Relaxed crystal structures

YPS (Pnma), relaxed in r2SCAN:
{"group": "Pnma", "cell": {"a": 16.878, "b": 3.692, "c": 3.792}, "sites": [["Y", "4c", 0.1413, 0.25, 0.7204], ["P", "4c", 0.0027, 0.25, 0.1895], ["S", "4c", 0.3131, 0.25, 0.7237]]}

LuPS (Pnma), relaxed in r2SCAN:
{"group": "Pnma", "cell": {"a": 16.543, "b": 3.622, "c": 3.69}, "sites": [["Lu", "4c", 0.1406, 0.25, 0.7221], ["P", "4c", 0.0022, 0.25, 0.1995], ["S", "4c", 0.3125, 0.25, 0.7254]]}

ScPS (Cmce), relaxed in r2SCAN:
{"group": "Cmce", "cell": {"a": 5.004, "b": 5.006, "c": 16.101}, "sites": [["Sc", "8f", 0, 0.2347, 0.1403], ["P", "8d", 0.2759, 0, 0], ["S", "8f", 0, 0.2373, 0.3124]]}

ScPS (Cmcm), relaxed in r2SCAN:
{"group": "Cmcm", "cell": {"a": 3.59, "b": 17.53, "c": 3.586}, "sites": [["Sc", "4c", 0, 0.1531, 0.25], ["P", "4c", 0, 0.5384, 0.25], ["S", "4c", 0, 0.3121, 0.25]]}

ScPS (Pnma), relaxed in r2SCAN:
{"group": "Pnma", "cell": {"a": 6.642, "b": 3.489, "c": 8.82}, "sites": [["Sc", "4c", 0.2142, 0.25, 0.3345], ["S", "4c", 0.0809, 0.25, 0.654], ["P", "4c", 0.0966, 0.25, 0.0383]]}
